Relaxed structures: Pm-3m ScF3(110) on I-42d CuGaSe2(110)

2 cells of ScF3(110) on 1 of CuGaSe2(110), with [1-11] along [1-11]; the film is strained by −1.9% and −3.2% in the plane and +2.7% along its normal. The learned potential PET-MAD placed the film on the substrate, for up to three pairs of terminations. DFT then relaxed up to 6 Å on each side of the interface, with the rest of the substrate held and the rest of the film rigid, and the same atoms of each slab alone.

The interface (12 Cu, 42 F, 12 Ga, 14 Sc and 24 Se atoms), relaxed in r2SCAN+rVV10:
104
Lattice="6.7912 0 0 -2.1829 6.4309 0 0 0 57.6" pbc="T T F"
Se 3.39 2.473 7.104
Se -1.146 5.7 7.446
Ga 3.076 0.388 8.024
Cu 5.298 3.41 8.05
Cu 2.5 3.028 9.246
Ga 6.724 0.004 9.443
Se 0.098 2.423 9.459
Se 2.306 5.522 9.454
Se 3.437 2.401 11.39
Ga -1.067 3.226 11.414
Se -1.071 5.647 11.434
Cu 1.205 6.423 11.399
Cu 0 0 13.393
Se 0.021 2.399 13.408
Ga 2.304 3.215 13.393
Se 2.343 5.639 13.377
Ga 3.396 0 15.37
Se 3.435 2.424 15.386
Cu -1.091 3.215 15.37
Se -1.07 5.615 15.355
Ga 0 0 17.348
Se 0.039 2.424 17.333
Cu 2.304 3.215 17.348
Se 2.326 5.615 17.364
Cu 3.396 0 19.326
Se 3.417 2.399 19.311
Ga -1.091 3.215 19.326
Se -1.052 5.639 19.342
Cu 0 0 21.304
Se 0.021 2.399 21.32
Ga 2.304 3.215 21.304
Se 2.343 5.639 21.289
Ga 3.396 0 23.282
Se 3.435 2.424 23.297
Cu -1.091 3.215 23.282
Se -1.07 5.615 23.267
Ga 6.785 0.006 25.247
Se 0.027 2.431 25.25
Cu 2.292 3.208 25.257
Se 2.328 5.603 25.266
Se 3.414 2.368 27.206
Ga 5.671 3.228 27.237
Se -1.038 5.649 27.232
Cu 1.255 6.404 27.248
Cu 6.381 0.136 28.723
Se 0.035 2.405 29.195
Ga 2.43 3.191 29.24
Se 2.181 5.592 29.28
F 4.097 3.572 30.289
F 2.506 1.641 30.473
F -0.298 5.097 31.308
Sc 3.291 0.141 31.542
Sc 5.586 3.299 31.538
F 4.805 1.456 31.855
F 0.236 2.684 32.793
F 2.124 5.406 32.83
F 2.224 0.764 33.114
F 4.572 4.069 33.071
F 6.501 0.215 34.269
Sc 1.016 1.722 34.39
Sc 3.307 4.927 34.387
F 2.247 3.265 34.516
F 2.127 0.917 35.846
F -0.116 2.525 35.846
F 4.431 4.133 35.846
F 2.188 5.74 35.846
Sc 3.249 0.113 37.31
F 4.401 1.721 37.31
Sc 5.553 3.329 37.31
F -0.086 4.936 37.31
F 2.127 0.917 38.774
F -0.116 2.525 38.774
F 4.431 4.133 38.774
F 2.188 5.74 38.774
F 6.645 0.113 40.238
Sc 1.005 1.721 40.238
F 2.158 3.329 40.238
Sc 3.31 4.936 40.238
F 2.127 0.917 41.702
F -0.116 2.525 41.702
F 4.431 4.133 41.702
F 2.188 5.74 41.702
Sc 3.249 0.113 43.166
F 4.401 1.721 43.166
Sc 5.553 3.329 43.166
F -0.086 4.936 43.166
F 2.127 0.917 44.63
F -0.116 2.525 44.63
F 4.431 4.133 44.63
F 2.188 5.74 44.63
F 6.671 0.095 46.079
Sc 0.999 1.727 46.087
F 2.184 3.31 46.079
Sc 3.303 4.942 46.087
F 2.196 0.875 47.499
F 4.5 4.091 47.499
F -0.026 2.459 47.617
F 2.278 5.675 47.617
Sc 3.207 0.148 49.006
Sc 5.511 3.364 49.006
F 4.703 1.509 49.161
F 0.216 4.724 49.161
F 2.302 0.789 50.471
F 4.606 4.004 50.471

The strained slab of Pm-3m ScF3(110) alone (42 F and 14 Sc atoms), relaxed in r2SCAN+rVV10:
56
Lattice="6.7912 0 0 -2.1829 6.4309 0 0 0 33.6" pbc="T T F"
F 2.184 0.864 6.658
F 4.478 4.083 6.667
F 4.679 1.507 7.838
F 0.194 4.721 7.835
Sc 3.192 0.139 8.009
Sc 5.495 3.356 8.01
F -0.018 2.442 9.364
F 2.284 5.653 9.363
F 2.218 0.831 9.565
F 4.527 4.05 9.569
F 6.635 0.103 10.925
Sc 0.983 1.72 10.918
F 2.151 3.316 10.923
Sc 3.288 4.935 10.918
F 2.108 0.913 12.378
F -0.136 2.521 12.378
F 4.412 4.128 12.378
F 2.168 5.736 12.378
Sc 3.229 0.109 13.842
F 4.381 1.717 13.842
Sc 5.534 3.325 13.842
F -0.106 4.932 13.842
F 2.108 0.913 15.306
F -0.136 2.521 15.306
F 4.412 4.128 15.306
F 2.168 5.736 15.306
F 6.625 0.109 16.77
Sc 0.986 1.717 16.77
F 2.138 3.325 16.77
Sc 3.29 4.932 16.77
F 2.108 0.913 18.234
F -0.136 2.521 18.234
F 4.412 4.128 18.234
F 2.168 5.736 18.234
Sc 3.229 0.109 19.698
F 4.381 1.717 19.698
Sc 5.534 3.325 19.698
F -0.106 4.932 19.698
F 2.108 0.913 21.162
F -0.136 2.521 21.162
F 4.412 4.128 21.162
F 2.168 5.736 21.162
F 6.652 0.091 22.61
Sc 0.98 1.722 22.619
F 2.165 3.306 22.61
Sc 3.284 4.938 22.619
F 2.176 0.871 24.031
F 4.48 4.087 24.031
F -0.046 2.455 24.149
F 2.258 5.671 24.149
Sc 3.188 0.144 25.537
Sc 5.492 3.36 25.537
F 4.684 1.505 25.692
F 0.197 4.72 25.692
F 2.282 0.785 27.002
F 4.587 4 27.002
